Relaxed crystal structures

Na2(NO3)I (R32), relaxed in r2SCAN:
{"group": "R32", "cell": {"a": 4.897, "c": 19.538}, "sites": [["N", "3a", 0, 0, 0], ["I", "3b", 0, 0, 0.5], ["Na", "6c", 0, 0, 0.2593], ["O", "9d", 0.2554, 0, 0]]}

K2(NO3)I (R32), relaxed in r2SCAN:
{"group": "R32", "cell": {"a": 5.308, "c": 22.051}, "sites": [["N", "3a", 0, 0, 0], ["I", "3b", 0, 0, 0.5], ["K", "6c", 0, 0, 0.255], ["O", "9d", 0.2359, 0, 0]]}

K2(NO3)I (R3m), relaxed in r2SCAN:
{"group": "R3m", "cell": {"a": 5.359, "c": 20.928}, "sites": [["N", "3a", 0, 0, 0], ["I", "3a", 0, 0, 0.4963], ["K", "3a", 0, 0, 0.2398], ["K", "3a", 0, 0, 0.7182], ["O", "9b", 0.1349, 0.8651, 0.0006]]}

K2(NO2)I (Cm), relaxed in r2SCAN:
{"group": "Cm", "cell": {"a": 8.047, "b": 5.541, "c": 7.916, "beta": 113.58}, "sites": [["N", "2a", 0.023, 0, 0], ["I", "2a", 0.4979, 0, 0.5167], ["K", "2a", 0.2377, 0, 0.78], ["K", "2a", 0.7485, 0, 0.227], ["O", "4b", 0.9596, 0.1916, 0.0351]]}

K3(NO2)2I (C2/m), relaxed in r2SCAN:
{"group": "C2/m", "cell": {"a": 7.707, "b": 5.676, "c": 10.824, "beta": 95.16}, "sites": [["K", "2a", 0, 0, 0], ["I", "2c", 0, 0, 0.5], ["K", "4i", 0.3556, 0, 0.3129], ["N", "4i", 0.7027, 0, 0.1424], ["O", "8j", 0.6294, 0.1871, 0.1717]]}

RbSnIO6 (P312), relaxed in r2SCAN:
{"group": "P312", "cell": {"a": 5.299, "c": 6.334}, "sites": [["Rb", "1a", 0, 0, 0], ["I", "1d", "1/3", "2/3", 0.5], ["Sn", "1f", "2/3", "1/3", 0.5], ["O", "6l", 0.3683, 0.3947, 0.3279]]}

K3(NO2)2I (Cm), relaxed in r2SCAN:
{"group": "Cm", "cell": {"a": 7.773, "b": 5.636, "c": 10.761, "beta": 94.66}, "sites": [["K", "2a", 0, 0, 0], ["K", "2a", 0.3551, 0, 0.3117], ["K", "2a", 0.7071, 0, 0.6241], ["I", "2a", 0.3554, 0, 0.8215], ["N", "2a", 0.7033, 0, 0.1474], ["N", "2a", 0.0583, 0, 0.4636], ["O", "4b", 0.6316, 0.1885, 0.1782], ["O", "4b", 0.9831, 0.1883, 0.4907]]}
